Relaxed surfaces of Tb5Al4C6H2 (R-3m)

Miller indices refer to the conventional cell with roughly a = 3.6 Å, c = 63.9 Å. A slab's termination, or an adsorbate's site, needn't be the most stable one. Unless it was free, the lattice is the bulk crystal's, which may come from another functional.

A (0 1 -1 11) slab (16 Al, 24 C, 8 H and 20 Tb atoms), relaxed in r2SCAN:
68
Lattice="3.5419 0 0 1.771 24.2101 0 0 0 25.3559" pbc="T T F"
H 1.771 1.826 7.43
Al 1.771 10.447 7.996
Tb 3.542 0.348 8.186
Tb 1.771 7.315 8.316
Al 3.542 17.213 8.347
C 3.542 9.596 8.388
C 3.542 5.747 8.573
C 3.542 22.968 8.626
Tb 1.771 3.948 8.677
C 1.771 16.292 8.723
C 1.771 12.294 8.838
Tb 3.542 14.236 8.816
Tb 1.771 21.205 8.855
H 3.542 2.516 9.155
C 3.542 19.011 9.178
Al 3.542 11.422 9.493
Al 1.771 18.278 9.832
Al 3.542 8.89 10.341
H 3.542 0.398 10.376
Al 1.771 15.781 10.732
Tb 3.542 5.799 10.958
C 1.771 8.058 10.96
Tb 3.542 23.206 11
C 1.771 4.108 11.153
C 3.542 14.85 11.3
C 1.771 21.478 11.311
C 3.542 10.765 11.425
Tb 1.771 12.819 11.417
Tb 3.542 2.397 11.476
Tb 3.542 19.858 11.701
C 1.771 17.579 11.772
H 1.771 1.053 12.037
Al 1.771 9.875 12.03
Al 3.542 16.795 12.428
Al 1.771 7.4 12.928
Al 3.542 14.32 13.326
H 3.542 23.142 13.319
C 3.542 6.616 13.584
Tb 1.771 4.337 13.654
Tb 3.542 11.377 13.939
C 1.771 13.431 13.93
Tb 1.771 21.798 13.88
C 3.542 2.717 14.044
C 1.771 9.345 14.056
C 3.542 20.087 14.203
Tb 1.771 0.989 14.355
C 3.542 16.137 14.396
Tb 1.771 18.396 14.398
Al 3.542 8.415 14.624
Al 1.771 15.306 15.015
H 1.771 23.797 14.98
Al 3.542 5.917 15.524
Al 1.771 12.773 15.863
C 1.771 5.184 16.178
H 1.771 21.68 16.2
Tb 3.542 2.99 16.501
Tb 1.771 9.959 16.54
C 3.542 11.901 16.517
C 3.542 7.903 16.633
C 1.771 1.227 16.73
Tb 3.542 20.247 16.679
C 1.771 18.448 16.783
Al 1.771 6.982 17.009
C 1.771 14.599 16.968
Tb 3.542 16.88 17.04
Tb 1.771 23.847 17.17
Al 3.542 13.748 17.36
H 3.542 22.37 17.926

A (0001) slab (4 Al, 6 C, 2 H and 5 Tb atoms), relaxed in r2SCAN:
17
Lattice="3.5419 0 0 -1.771 3.0674 0 0 0 35.487" pbc="T T F"
H 0 0 7.638
Tb 1.771 1.022 8.725
C 0 2.045 10.129
Tb 0 0 11.489
C 1.771 1.022 13.443
Al 0 2.045 13.841
Al 1.771 1.022 15.513
C 0 2.045 16.017
Tb 0 0 17.743
C 1.771 1.022 19.47
Al 0 2.045 19.974
Al 1.771 1.022 21.646
C 0 2.045 22.044
Tb 0 0 23.998
C 1.771 1.022 25.358
Tb 0 2.045 26.762
H 0 0 27.849

A (01-15) slab (16 Al, 24 C, 8 H and 20 Tb atoms), relaxed in r2SCAN:
68
Lattice="3.5419 0 0 1.771 22.0401 0 0 0 27.2718" pbc="T T F"
Tb 1.771 13.268 7.832
Al 1.771 21.727 8.126
H 1.771 7.875 8.158
C 3.542 11.816 8.44
C 3.542 1.545 8.567
C 3.542 20.751 8.631
Tb 1.771 10.132 8.969
Al 1.771 1.268 9.191
Tb 3.542 6.62 9.156
Tb 1.771 19.003 9.193
Al 3.542 15.288 9.298
H 3.542 8.85 9.728
C 1.771 5.147 9.89
C 3.542 17.28 10.037
C 1.771 14.52 10.236
Tb 3.542 3.486 10.277
Al 3.542 21.096 10.677
Tb 3.542 12.478 10.754
Al 1.771 16.485 10.8
C 1.771 1.079 11.238
H 3.542 7.06 11.317
C 1.771 10.849 11.343
C 1.771 20.302 11.493
Al 3.542 0.555 12.017
Tb 3.542 9.268 12.036
Tb 1.771 5.782 12.184
Tb 3.542 18.463 12.184
Al 1.771 14.395 12.329
H 1.771 8.003 12.799
C 3.542 4.16 12.855
C 1.771 16.547 12.868
C 3.542 13.81 13.191
Tb 1.771 2.605 13.461
Al 1.771 20.453 13.577
Al 3.542 15.801 13.694
Tb 1.771 11.608 13.811
C 3.542 0.403 14.081
C 3.542 10.054 14.417
C 3.542 19.707 14.404
H 1.771 6.211 14.473
Al 3.542 21.859 14.943
Tb 1.771 8.432 15.088
Tb 1.771 17.791 15.088
Tb 3.542 4.945 15.236
Al 3.542 13.658 15.255
C 3.542 15.952 15.779
C 1.771 3.365 15.928
H 3.542 7.154 15.955
C 1.771 13.135 16.034
Tb 3.542 1.735 16.518
Al 3.542 19.769 16.472
Al 1.771 15.158 16.594
Tb 3.542 10.728 16.994
C 3.542 21.734 17.035
C 1.771 18.973 17.235
C 1.771 9.067 17.382
H 3.542 5.363 17.543
Al 1.771 20.966 17.974
Tb 3.542 7.594 18.116
Al 1.771 12.945 18.081
Tb 3.542 17.25 18.079
Tb 1.771 4.082 18.303
C 1.771 15.502 18.641
C 3.542 12.668 18.705
C 3.542 2.397 18.832
H 1.771 6.339 19.114
Al 3.542 14.527 19.146
Tb 1.771 0.946 19.439
